Relaxed structures: R-3m SrCN2(01-12) on P31c Si3N4(10-10)

2 cells of SrCN2(01-12) on 1 of Si3N4(10-10), with [01-1-1] along [0001]; the film is strained by +1.5% and −2.0% in the plane and +1.0% along its normal. The learned potential PET-MAD placed the film on the substrate, for up to three pairs of terminations. DFT then relaxed up to 6 Å on each side of the interface, with the rest of the substrate held and the rest of the film rigid, and the same atoms of each slab alone.

The interface (12 C, 72 N, 36 Si and 12 Sr atoms), relaxed in r2SCAN+rVV10:
132
Lattice="5.6136 0 0 0 7.7442 0 0 0 50.4" pbc="T T F"
Si 5.57 0.753 6.637
N 1.598 1.053 6.779
N 2.188 3.832 6.913
N 4.275 1.631 7.109
N 0.08 6.882 7.128
Si 2.639 2.337 7.261
N 2.951 6.314 7.485
Si 1.681 7.311 7.739
Si 2.659 4.718 8.229
Si 4.455 6.425 8.248
Si 4.406 1.581 8.927
N 4.346 4.861 8.924
N 2.893 2.305 9.078
N 0.167 2.429 9.416
N 1.585 7.73 9.409
N 4.462 7.704 9.422
N 1.467 4.974 9.542
Si 1.6 1.611 9.94
Si 5.582 4.106 9.854
Si 1.617 6.413 10.492
Si 4.442 7.4 11.095
N 0.223 6.506 11.514
N 3.018 6.502 11.491
N 5.298 3.872 11.586
N 1.53 1.687 11.661
N 4.337 1.158 11.966
Si 5.612 2.301 12.237
Si 5.612 5.221 12.621
Si 2.806 1.349 12.786
Si 2.806 6.173 13.17
N 1.53 5.03 13.441
N 4.337 5.559 13.746
N 2.491 0 13.821
N 3.025 2.628 13.944
N 0.218 2.664 13.923
Si 1.64 3.558 14.357
Si 4.447 2.557 14.935
Si 2.806 0.222 15.507
Si 4.447 5.501 15.479
N 4.337 1.028 15.752
N 3.025 6.324 16.036
N 1.644 3.872 16.057
N 4.45 3.872 16.057
N 0.218 6.324 16.078
N 1.53 1.028 16.362
Si 5.612 0.222 16.606
Si 1.64 5.501 16.635
Si 1.64 2.557 17.178
Si 4.447 3.558 17.756
N 0.218 2.628 18.17
N 3.025 2.664 18.191
N 5.298 0 18.292
N 1.53 5.559 18.368
N 4.337 5.03 18.673
Si 5.612 6.173 18.943
Si 5.612 1.349 19.327
Si 2.806 5.221 19.493
Si 2.806 2.301 19.877
N 1.53 1.158 20.147
N 4.332 1.686 20.44
N 2.501 3.877 20.545
N 0.222 6.524 20.63
N 3.038 6.502 20.647
Si 1.646 7.42 21.054
Si 4.454 6.442 21.652
Si 4.46 1.656 22.163
Si 2.812 4.109 22.239
N 4.335 4.934 22.508
N 0.239 2.488 22.715
N 3.036 2.454 22.75
N 1.649 7.725 22.74
N 4.48 0.04 22.758
Si 1.621 1.621 23.249
N 1.556 4.882 23.159
Si 5.598 4.101 23.395
Si 1.597 6.43 23.94
Si 4.572 7.421 24.445
N 0.247 6.523 24.939
N 1.489 1.593 25.025
N 5.157 3.75 24.984
N 2.987 6.818 24.952
N 4.349 1.063 25.647
Si 5.609 2.301 25.609
Si 2.664 0.589 25.747
Sr 4.445 5.263 26.664
N 2.301 0.185 27.417
N 0.361 2.728 27.352
C 1.518 3.083 27.691
C 1.242 7.447 27.872
N 2.609 3.414 28.073
Sr 4.261 1.33 28.445
N 0.271 7.008 28.43
N 3.317 5.622 30.53
N 3.236 1.532 30.826
Sr 1.763 3.625 30.846
Sr 1.552 7.348 30.911
C 4.447 5.507 30.975
C 4.419 1.613 31.132
N 0.021 1.682 31.317
N 5.593 5.386 31.429
N 1.873 3.586 33.451
N 1.873 7.458 33.451
Sr 0.155 1.544 34.012
C 2.964 3.481 34.011
Sr 0.155 5.417 34.012
C 2.964 7.353 34.011
N 4.053 3.379 34.572
N 4.053 7.251 34.572
N 0.441 1.65 36.6
N 0.441 5.522 36.6
C 1.532 1.545 37.16
Sr 4.337 3.48 37.161
C 1.532 5.417 37.16
Sr 4.337 7.353 37.161
N 2.622 1.443 37.721
N 2.622 5.315 37.721
N 4.543 3.431 39.786
N 4.543 7.303 39.786
Sr 2.869 1.494 40.33
C 0.056 3.429 40.271
Sr 2.869 5.366 40.33
C 0.056 7.301 40.271
N 1.183 3.43 40.755
N 1.183 7.302 40.755
N 2.942 1.495 42.996
N 2.942 5.367 42.996
Sr 1.259 3.434 43.323
Sr 1.259 7.306 43.323
C 4.124 1.497 43.367
C 4.124 5.369 43.367
N 5.293 1.499 43.705
N 5.293 5.371 43.705

The strained slab of R-3m SrCN2(01-12) alone (12 C, 24 N and 12 Sr atoms), relaxed in r2SCAN+rVV10:
48
Lattice="5.6136 0 0 0 7.7442 0 0 0 30.24" pbc="T T F"
N 4.799 3.561 7.041
N 4.799 7.433 7.039
Sr 3.224 1.624 7.405
C 0.36 3.56 7.372
Sr 3.224 5.497 7.405
C 0.36 7.432 7.371
N 1.549 3.56 7.721
N 1.548 7.432 7.722
N 3.251 1.625 9.967
N 3.251 5.497 9.967
C 4.382 1.623 10.447
Sr 1.567 3.558 10.382
C 4.382 5.495 10.447
Sr 1.566 7.43 10.383
N 5.516 1.62 10.923
N 5.516 5.492 10.923
N 1.832 3.61 12.978
N 1.832 7.482 12.978
Sr 0.114 1.569 13.539
C 2.922 3.506 13.538
Sr 0.114 5.441 13.539
C 2.922 7.378 13.538
N 4.012 3.403 14.098
N 4.012 7.276 14.098
N 0.4 1.674 16.126
N 0.4 5.546 16.126
C 1.49 1.569 16.686
Sr 4.295 3.505 16.687
C 1.49 5.442 16.686
Sr 4.295 7.377 16.687
N 2.58 1.467 17.247
N 2.58 5.34 17.247
N 4.501 3.455 19.312
N 4.501 7.327 19.312
C 0.015 3.453 19.798
C 0.015 7.325 19.798
Sr 2.828 1.519 19.857
Sr 2.828 5.391 19.857
N 1.142 3.455 20.282
N 1.142 7.327 20.282
N 2.901 1.52 22.522
N 2.901 5.392 22.522
Sr 1.218 3.458 22.849
Sr 1.218 7.33 22.849
C 4.083 1.522 22.893
C 4.083 5.394 22.893
N 5.252 1.524 23.232
N 5.252 5.396 23.232

The interface (12 C, 72 N, 36 Si and 12 Sr atoms), relaxed in r2SCAN+rVV10:
132
Lattice="5.6136 0 0 0 7.7442 0 0 0 51.84" pbc="T T F"
N 0.843 6.242 6.603
N 1.518 1.291 6.787
N 2.784 3.973 7.184
Si 0.678 0.008 7.294
Si 1.839 5.329 7.486
Si 1.753 2.566 7.796
Si 4.159 3.574 8.454
N 0.137 2.799 8.691
N 5.445 0 8.837
N 3.015 2.407 8.993
N 1.544 5.553 9.16
N 4.273 5.07 9.358
Si 5.596 6.179 9.614
Si 5.58 1.431 9.882
Si 2.796 5.232 10.277
Si 2.785 2.238 10.643
N 1.443 1.181 10.855
N 4.348 1.651 11.143
N 2.494 3.848 11.247
N 0.181 6.541 11.301
N 2.994 6.516 11.396
Si 1.587 7.454 11.758
Si 4.447 6.429 12.343
Si 4.447 1.629 12.887
Si 2.806 4.094 12.915
N 4.337 4.9 13.16
N 3.025 2.452 13.444
N 1.644 0 13.465
N 4.45 0 13.465
N 0.218 2.452 13.486
N 1.53 4.9 13.77
Si 1.64 1.629 14.043
Si 5.612 4.094 14.014
Si 1.64 6.429 14.586
Si 4.447 7.431 15.164
N 0.218 6.5 15.578
N 3.025 6.536 15.598
N 5.298 3.872 15.7
N 1.53 1.687 15.776
N 4.337 1.158 16.081
Si 5.612 2.301 16.351
Si 5.612 5.221 16.735
Si 2.806 1.349 16.901
Si 2.806 6.173 17.285
N 1.53 5.03 17.555
N 2.491 0 17.936
N 4.337 5.559 17.86
N 0.218 2.664 18.038
N 3.025 2.628 18.058
Si 1.64 3.558 18.472
Si 4.447 2.557 19.05
Si 2.806 0.222 19.622
Si 4.447 5.501 19.593
N 4.337 1.028 19.866
N 1.644 3.872 20.171
N 4.45 3.872 20.171
N 0.218 6.324 20.192
N 3.025 6.324 20.15
N 1.53 1.028 20.477
Si 5.612 0.222 20.721
Si 1.64 5.501 20.75
Si 1.604 2.567 21.286
Si 4.364 3.584 21.882
N 0.156 2.639 22.238
N 2.946 2.69 22.343
N 5.309 7.715 22.386
N 1.53 5.512 22.501
N 4.237 5.049 22.797
Si 5.582 6.106 22.994
Si 5.579 1.353 23.354
Si 2.755 5.275 23.776
Si 2.753 2.349 24.035
N 1.43 1.228 24.32
N 4.302 1.668 24.449
N 0.187 6.317 24.643
N 2.617 3.875 24.848
N 2.922 6.667 24.945
Si 1.349 7.452 25.2
Si 4.533 6.453 25.824
Si 4.725 1.524 26.071
N 5.585 0.124 26.481
Si 3.192 3.971 26.557
N 4.287 5.204 26.849
N 3.905 2.479 27.077
N 1.861 4.17 27.65
C 1.285 3.801 28.663
N 2.891 7.464 29.168
Sr 4.638 1.468 29.315
Sr 4.481 5.529 29.284
C 1.726 7.379 29.499
N 0.649 3.521 29.67
N 0.543 7.298 29.858
N 4.394 1.64 31.893
N 4.377 5.373 31.919
Sr 0.507 3.512 32.346
C 3.273 1.594 32.398
C 3.258 5.416 32.423
Sr 0.421 7.367 32.416
N 2.151 1.549 32.904
N 2.134 5.457 32.924
N 0.206 3.562 34.964
N 0.206 7.434 34.964
Sr 1.924 1.52 35.525
C 4.729 3.457 35.524
Sr 1.924 5.392 35.525
C 4.729 7.329 35.524
N 3.639 3.355 36.085
N 3.639 7.227 36.085
N 1.638 1.625 38.113
N 1.638 5.498 38.113
C 0.547 1.521 38.673
Sr 3.356 3.456 38.674
C 0.547 5.393 38.673
Sr 3.356 7.328 38.674
N 5.071 1.419 39.234
N 5.071 5.291 39.234
N 3.15 3.406 41.299
N 3.15 7.279 41.299
Sr 4.824 1.47 41.843
C 2.022 3.405 41.784
Sr 4.824 5.342 41.843
C 2.022 7.277 41.784
N 0.895 3.406 42.268
N 0.895 7.278 42.268
N 4.75 1.471 44.509
N 4.75 5.343 44.509
Sr 0.82 3.41 44.836
Sr 0.82 7.282 44.836
C 3.569 1.473 44.88
C 3.569 5.345 44.88
N 2.399 1.475 45.219
N 2.399 5.347 45.219
